Relaxed structures: Cm InGa3N4(010) [wurtzite (11-20)] on Pm-3m SrTiO3(100)

1 cell of InGa3N4(010) on 4 of SrTiO3(100), with [001] along [011]; the film is strained by +3.5% and −2.8% in the plane and +0.2% along its normal. The learned potential PET-MAD placed the film on the substrate, for up to three pairs of terminations. DFT then relaxed up to 6 Å on each side of the interface, with the rest of the substrate held and the rest of the film rigid, and the same atoms of each slab alone.

The interface (42 Ga, 14 In, 56 N, 60 O, 20 Sr and 20 Ti atoms), relaxed in r2SCAN+rVV10:
212
Lattice="3.902 3.902 0 -7.804 7.804 0 0 0 53.76" pbc="T T F"
O 1.948 1.948 6.515
O -1.954 5.85 6.515
O 1.948 5.85 6.515
O -1.954 9.752 6.515
Sr -3.898 3.904 6.723
Sr 0.004 3.904 6.723
Sr -7.8 7.806 6.723
Sr -3.898 7.806 6.723
Ti -1.95 1.952 8.415
Ti 1.952 1.952 8.415
Ti -5.852 5.854 8.415
Ti -1.95 5.854 8.415
O -0.001 1.949 8.461
O -1.952 3.9 8.46
O 1.95 3.9 8.46
O -3.903 5.851 8.461
O -0.001 5.851 8.461
O -5.854 7.802 8.46
O -1.952 7.802 8.46
O -3.903 9.753 8.461
O 1.95 1.949 10.427
O -1.952 5.851 10.427
O 1.95 5.851 10.427
O -1.952 9.753 10.427
Sr 0.002 0.001 10.469
Sr -3.9 3.903 10.469
Sr 0.002 3.903 10.469
Sr -3.9 7.805 10.469
Ti -1.951 1.951 12.361
O 0 1.951 12.361
Ti 1.951 1.951 12.361
O -1.951 3.902 12.361
O 1.951 3.902 12.361
Ti -5.853 5.853 12.361
O -3.902 5.853 12.361
Ti -1.951 5.853 12.361
O 0 5.853 12.361
O -5.853 7.804 12.361
O -1.951 7.804 12.361
O -3.902 9.755 12.361
Sr 0 0 14.312
O -1.951 1.951 14.312
O 1.951 1.951 14.312
Sr -3.902 3.902 14.312
Sr 0 3.902 14.312
O -5.853 5.853 14.312
O -1.951 5.853 14.312
Sr -3.902 7.804 14.312
Ti -1.951 1.951 16.264
O 0 1.951 16.264
Ti 1.951 1.951 16.264
O -1.951 3.902 16.264
O 1.951 3.902 16.264
Ti -5.853 5.853 16.264
O -3.902 5.853 16.264
Ti -1.951 5.853 16.264
O 0 5.853 16.264
O -5.853 7.804 16.264
O -1.951 7.804 16.264
O -3.902 9.755 16.264
Sr 0 0 18.215
O -1.951 1.951 18.215
O 1.951 1.951 18.215
Sr -3.902 3.902 18.215
Sr 0 3.902 18.215
O -5.853 5.853 18.215
O -1.951 5.853 18.215
Sr -3.902 7.804 18.215
O 2.011 3.899 20.052
O 0 5.796 20.078
O -1.894 7.791 20.074
O -3.884 9.694 20.086
O 0.003 2.003 20.241
Ti 1.921 2.025 20.183
O -2.007 3.887 20.244
O -3.882 5.901 20.217
Ti -1.975 5.92 20.159
Ti 1.885 5.864 20.164
O -5.903 7.79 20.242
Ti -2.015 9.782 20.16
Sr -3.953 4.002 22.044
Sr -0.143 3.968 22.047
Sr -4.006 7.87 22.029
Sr -0.06 0.116 22.082
O 1.794 5.601 22.123
O -1.992 9.519 22.119
O -5.647 9.907 22.098
O -1.752 5.979 22.16
O 0.078 2.211 23.704
O -2.241 3.804 23.79
O -6.074 7.735 23.788
O -3.784 6.252 23.913
Ti 1.837 2.112 24.087
Ti 1.82 5.916 24.071
Ti -1.993 5.972 24.119
Ti -2.071 9.824 24.058
O -3.831 9.271 24.196
O 2.573 3.838 24.432
O -1.285 7.711 24.422
O 0.047 5.199 24.472
In -4.55 7.902 25.709
Ga -0.192 0.696 25.938
N -1.368 2.236 25.875
Ga -0.771 4.058 25.91
Ga -4.157 4.622 25.961
N -2.305 5.287 26.029
N -5.488 6.015 25.99
N -6.23 9.3 25.966
In 1.153 5.99 27.443
N -3.379 8.002 27.44
Ga 1.745 2.667 27.496
N 0.332 4.049 27.501
Ga -2.119 6.514 27.537
N -0.415 7.421 27.536
Ga -2.74 9.818 27.507
N -4.221 11.217 27.502
Ga -0.153 0.679 29.131
N 1.555 1.612 29.14
N -1.457 2.134 29.106
Ga -0.789 3.936 29.115
Ga -4.118 4.644 29.138
N -5.577 5.986 29.14
In -4.711 7.917 29.081
N -2.263 5.372 29.151
Ga 1.735 2.696 30.751
N 0.262 4.028 30.751
In 1.13 5.955 30.751
Ga -2.098 6.522 30.751
N -0.394 7.475 30.751
N -3.412 7.979 30.751
Ga -2.76 9.789 30.751
N -4.207 11.236 30.751
Ga -0.147 0.669 32.386
N 1.557 1.622 32.387
N -1.46 2.126 32.386
Ga -0.809 3.936 32.386
Ga -4.118 4.647 32.386
N -2.256 5.383 32.387
N -5.591 5.979 32.386
In -4.723 7.906 32.386
Ga 1.735 2.696 34.022
N 0.262 4.028 34.021
In 1.13 5.955 34.022
Ga -2.098 6.522 34.022
N -0.394 7.475 34.022
N -3.412 7.979 34.021
Ga -2.76 9.789 34.022
N -4.207 11.236 34.022
Ga -0.147 0.669 35.657
N 1.557 1.622 35.657
N -1.46 2.126 35.657
Ga -0.809 3.936 35.657
Ga -4.118 4.647 35.657
N -2.256 5.383 35.657
N -5.591 5.979 35.657
In -4.723 7.906 35.657
Ga 1.735 2.696 37.292
N 0.262 4.028 37.292
In 1.13 5.955 37.292
Ga -2.098 6.522 37.292
N -0.394 7.475 37.293
N -3.412 7.979 37.292
Ga -2.76 9.789 37.292
N -4.207 11.236 37.293
Ga -0.147 0.669 38.928
N 1.557 1.622 38.928
N -1.46 2.126 38.927
Ga -0.809 3.936 38.928
Ga -4.118 4.647 38.928
N -2.256 5.383 38.928
N -5.591 5.979 38.927
In -4.723 7.906 38.928
Ga 1.735 2.696 40.563
N 0.262 4.028 40.563
In 1.13 5.955 40.563
Ga -2.098 6.522 40.563
N -0.394 7.475 40.563
N -3.412 7.979 40.563
Ga -2.76 9.789 40.563
N -4.207 11.236 40.563
Ga -0.147 0.669 42.198
N 1.557 1.622 42.199
N -1.46 2.126 42.198
Ga -0.809 3.936 42.198
Ga -4.118 4.647 42.198
N -2.256 5.383 42.199
N -5.591 5.979 42.198
In -4.723 7.906 42.198
Ga 1.749 2.702 43.786
N 0.262 4.023 43.838
Ga -2.095 6.548 43.795
N -0.378 7.481 43.817
Ga -2.771 9.775 43.811
N -4.209 11.242 43.799
In 1.145 5.957 43.858
N -3.448 7.97 43.876
Ga -0.139 0.683 45.449
N 1.558 1.582 45.4
Ga -0.773 3.929 45.524
Ga -4.057 4.649 45.477
N -2.228 5.408 45.465
N -5.577 5.936 45.455
N -1.466 2.134 45.559
In -4.75 7.858 45.582
Ga 1.819 2.886 46.78
Ga -2.063 6.821 46.815
Ga -2.991 9.714 46.853
N -4.18 11.141 46.926
N 0.353 3.959 47.108
In 0.989 5.929 47.106
N -0.343 7.48 47.059
N -3.454 7.961 47.255

The strained slab of Cm InGa3N4(010) [wurtzite (11-20)] alone (42 Ga, 14 In and 56 N atoms), relaxed in r2SCAN+rVV10:
112
Lattice="3.902 3.902 0 -7.804 7.804 0 0 0 35.84" pbc="T T F"
N -1.504 2.115 7.138
N 1.598 1.627 7.347
N -5.503 5.933 7.3
In -4.854 7.897 7.263
Ga -1.044 3.869 7.54
N -2.239 5.293 7.472
Ga -0.121 0.971 7.588
Ga -4.044 4.853 7.622
In 1.096 5.912 8.809
N -3.419 7.994 8.826
Ga 1.793 2.698 8.923
N 0.277 3.988 8.942
Ga -2.096 6.544 8.943
Ga -2.729 9.792 8.875
N -4.184 11.26 8.938
N -0.396 7.437 8.995
N -1.498 2.116 10.517
In -4.708 7.913 10.528
Ga -0.144 0.698 10.599
N 1.571 1.629 10.585
Ga -0.822 3.922 10.581
Ga -4.109 4.655 10.608
N -2.261 5.394 10.599
N -5.591 5.98 10.563
Ga 1.733 2.7 12.197
N 0.26 4.032 12.197
In 1.128 5.959 12.197
Ga -2.1 6.526 12.197
N -0.396 7.479 12.197
N -3.414 7.982 12.197
Ga -2.762 9.792 12.197
N -4.209 11.239 12.197
Ga -0.149 0.673 13.832
N 1.555 1.626 13.832
N -1.462 2.129 13.832
Ga -0.811 3.939 13.832
Ga -4.12 4.651 13.832
N -2.258 5.386 13.832
N -5.593 5.982 13.832
In -4.725 7.91 13.832
Ga 1.733 2.7 15.467
N 0.26 4.032 15.467
In 1.128 5.959 15.467
Ga -2.1 6.526 15.467
N -0.396 7.479 15.468
N -3.414 7.982 15.467
Ga -2.762 9.792 15.467
N -4.209 11.239 15.468
Ga -0.149 0.673 17.103
N 1.555 1.626 17.103
N -1.462 2.129 17.102
Ga -0.811 3.939 17.103
Ga -4.12 4.651 17.103
N -2.258 5.386 17.103
N -5.593 5.982 17.102
In -4.725 7.91 17.103
Ga 1.733 2.7 18.738
N 0.26 4.032 18.738
In 1.128 5.959 18.738
Ga -2.1 6.526 18.738
N -0.396 7.479 18.739
N -3.414 7.982 18.738
Ga -2.762 9.792 18.738
N -4.209 11.239 18.738
Ga -0.149 0.673 20.373
N 1.555 1.626 20.374
N -1.462 2.129 20.373
Ga -0.811 3.939 20.373
Ga -4.12 4.651 20.373
N -2.258 5.386 20.374
N -5.593 5.982 20.373
In -4.725 7.91 20.373
Ga 1.733 2.7 22.009
N 0.26 4.032 22.009
In 1.128 5.959 22.009
Ga -2.1 6.526 22.009
N -0.396 7.479 22.009
N -3.414 7.982 22.009
Ga -2.762 9.792 22.009
N -4.209 11.239 22.009
Ga -0.149 0.673 23.644
N 1.555 1.626 23.645
N -1.462 2.129 23.644
Ga -0.811 3.939 23.644
Ga -4.12 4.651 23.644
N -2.258 5.386 23.644
N -5.593 5.982 23.644
In -4.725 7.91 23.644
Ga 1.747 2.705 25.232
Ga -2.097 6.552 25.241
N -4.211 11.246 25.245
N 0.26 4.027 25.284
In 1.143 5.961 25.303
N -0.38 7.484 25.263
N -3.45 7.973 25.321
Ga -2.773 9.778 25.257
N 1.556 1.585 26.846
Ga -0.141 0.686 26.894
Ga -4.059 4.652 26.923
N -2.23 5.412 26.91
N -5.579 5.94 26.901
N -1.468 2.137 27.005
Ga -0.775 3.932 26.97
In -4.752 7.861 27.028
Ga 1.817 2.89 28.226
Ga -2.065 6.825 28.261
Ga -2.993 9.718 28.299
N -4.182 11.145 28.372
N -0.345 7.484 28.505
N 0.351 3.962 28.553
In 0.987 5.933 28.552
N -3.456 7.964 28.701

The interface (42 Ga, 14 In, 56 N, 60 O, 20 Sr and 20 Ti atoms), relaxed in r2SCAN+rVV10:
212
Lattice="3.902 3.902 0 -7.804 7.804 0 0 0 56" pbc="T T F"
O -1.913 3.937 7.55
O 1.989 3.937 7.55
O -5.815 7.839 7.55
O -1.913 7.839 7.55
Ti 1.89 1.905 7.644
O 0.046 1.98 7.556
Ti -2.012 5.806 7.644
Ti 1.89 5.806 7.644
O -3.856 5.881 7.556
O 0.046 5.881 7.556
Ti -2.012 9.708 7.644
O -3.856 9.783 7.556
Sr -0.035 3.886 9.384
Sr 3.867 3.886 9.384
Sr -3.937 7.787 9.384
Sr -0.035 7.787 9.384
O -1.932 1.957 9.484
O -5.834 5.859 9.484
O -1.932 5.859 9.484
O -5.834 9.761 9.484
O 0.022 1.952 11.434
O -1.923 3.902 11.435
O 1.979 3.902 11.435
O -3.88 5.854 11.434
O 0.022 5.854 11.434
O -5.825 7.804 11.435
O -1.923 7.804 11.435
O -3.88 9.756 11.434
Ti 1.908 1.948 11.452
Ti -1.994 5.85 11.452
Ti 1.908 5.85 11.452
Ti -1.994 9.752 11.452
Sr 0 0 13.374
O -1.951 1.951 13.374
O 1.951 1.951 13.374
Sr -3.902 3.902 13.374
Sr 0 3.902 13.374
O -5.853 5.853 13.374
O -1.951 5.853 13.374
Sr -3.902 7.804 13.374
Ti -1.951 1.951 15.325
O 0 1.951 15.325
Ti 1.951 1.951 15.325
O -1.951 3.902 15.325
O 1.951 3.902 15.325
Ti -5.853 5.853 15.325
O -3.902 5.853 15.325
Ti -1.951 5.853 15.325
O 0 5.853 15.325
O -5.853 7.804 15.325
O -1.951 7.804 15.325
O -3.902 9.755 15.325
Sr 0 0 17.276
O -1.951 1.951 17.276
O 1.951 1.951 17.276
Sr -3.902 3.902 17.276
Sr 0 3.902 17.276
O -5.853 5.853 17.276
O -1.951 5.853 17.276
Sr -3.902 7.804 17.276
Ti -1.951 1.951 19.227
O 0 1.951 19.227
Ti 1.951 1.951 19.227
O -1.951 3.902 19.227
O 1.951 3.902 19.227
Ti -5.853 5.853 19.227
O -3.902 5.853 19.227
Ti -1.951 5.853 19.227
O 0 5.853 19.227
O -5.853 7.804 19.227
O -1.951 7.804 19.227
O -3.902 9.755 19.227
Sr -0.003 3.897 21.142
Sr 3.888 3.913 21.145
Sr -3.914 7.809 21.131
Sr -0.003 7.803 21.144
O 1.96 1.98 21.172
O 1.943 5.83 21.182
O -1.921 5.864 21.172
O -1.957 9.728 21.159
O -3.893 5.875 23.048
O -5.881 7.808 23.037
O -0.002 1.977 23.096
O -1.989 3.905 23.067
Ti -1.976 5.867 23.143
O -0.001 5.855 23.132
Ti 1.917 5.858 23.149
O -1.948 7.801 23.122
O -3.9 9.756 23.107
Ti -1.981 9.757 23.106
Ti 1.939 1.953 23.167
O 1.949 3.906 23.157
Sr -0.093 3.885 24.832
Sr -3.975 7.753 24.839
Sr -0.01 0.086 24.877
Sr -3.872 3.947 24.9
O -5.748 5.886 25.031
O -1.903 2.01 25.145
O -1.966 5.782 25.142
O -5.817 9.633 25.124
N 0.828 3.82 27.018
Ga 1.399 5.628 27.121
In -2.443 9.61 27.096
Ga 2.133 2.469 27.178
Ga -1.813 6.384 27.174
N 0.019 6.977 27.22
N -3.22 7.656 27.151
N -3.946 11.057 27.188
In -0.475 3.733 28.643
Ga 0.134 0.464 28.72
N -1.326 1.803 28.672
Ga -3.713 4.272 28.729
N -2.02 5.207 28.707
N -4.986 5.765 28.666
Ga -4.326 7.574 28.704
N -5.82 9.001 28.685
Ga 2.144 2.356 30.34
N 0.825 3.799 30.31
Ga 1.491 5.604 30.325
Ga -1.817 6.317 30.341
In -2.42 9.591 30.317
N 0.037 7.05 30.363
N -3.282 7.656 30.352
N -3.952 11.098 30.357
Ga 0.128 0.469 31.962
N -1.345 1.8 31.962
In -0.477 3.728 31.962
Ga -3.705 4.295 31.962
N -2.001 5.247 31.963
N -5.018 5.751 31.962
Ga -4.366 7.561 31.962
N -5.814 9.008 31.963
Ga 2.148 2.344 33.598
N 0.835 3.8 33.597
Ga 1.487 5.61 33.598
Ga -1.823 6.322 33.598
N 0.039 7.057 33.598
N -3.296 7.653 33.597
In -2.428 9.581 33.598
N -3.952 11.101 33.598
Ga 0.128 0.469 35.233
N -1.345 1.8 35.233
In -0.477 3.728 35.233
Ga -3.705 4.295 35.233
N -2.001 5.247 35.233
N -5.018 5.751 35.233
Ga -4.366 7.561 35.233
N -5.814 9.008 35.233
Ga 2.148 2.344 36.868
N 0.835 3.8 36.868
Ga 1.487 5.61 36.868
Ga -1.823 6.322 36.868
N 0.039 7.057 36.869
N -3.296 7.653 36.868
In -2.428 9.581 36.868
N -3.952 11.101 36.869
Ga 0.128 0.469 38.504
N -1.345 1.8 38.503
In -0.477 3.728 38.504
Ga -3.705 4.295 38.504
N -2.001 5.247 38.504
N -5.018 5.751 38.503
Ga -4.366 7.561 38.504
N -5.814 9.008 38.504
Ga 2.148 2.344 40.139
N 0.835 3.8 40.139
Ga 1.487 5.61 40.139
Ga -1.823 6.322 40.139
N 0.039 7.057 40.139
N -3.296 7.653 40.139
In -2.428 9.581 40.139
N -3.952 11.101 40.139
Ga 0.128 0.469 41.774
N -1.345 1.8 41.774
In -0.477 3.728 41.775
Ga -3.705 4.295 41.774
N -2.001 5.247 41.775
N -5.018 5.751 41.774
Ga -4.366 7.561 41.774
N -5.814 9.008 41.775
Ga 2.148 2.344 43.41
N 0.835 3.8 43.41
Ga 1.487 5.61 43.41
Ga -1.823 6.322 43.41
N 0.039 7.057 43.41
N -3.296 7.653 43.41
In -2.428 9.581 43.41
N -3.952 11.101 43.41
Ga 0.142 0.474 44.997
N -1.345 1.796 45.049
Ga -3.701 4.321 45.007
N -1.985 5.253 45.029
Ga -4.378 7.547 45.023
N -5.815 9.015 45.011
In -0.462 3.73 45.069
N -5.054 5.742 45.087
N -3.95 11.06 46.611
Ga 2.156 2.357 46.66
Ga 1.522 5.603 46.735
Ga -1.762 6.323 46.688
N 0.067 7.083 46.676
N -3.282 7.611 46.666
N 0.829 3.808 46.771
In -2.455 9.532 46.793
Ga 0.212 0.659 47.992
Ga -3.67 4.594 48.027
Ga -4.598 7.487 48.065
N -5.787 8.914 48.138
N -1.254 1.731 48.319
In -0.618 3.702 48.317
N -1.949 5.252 48.271
N -5.06 5.733 48.466
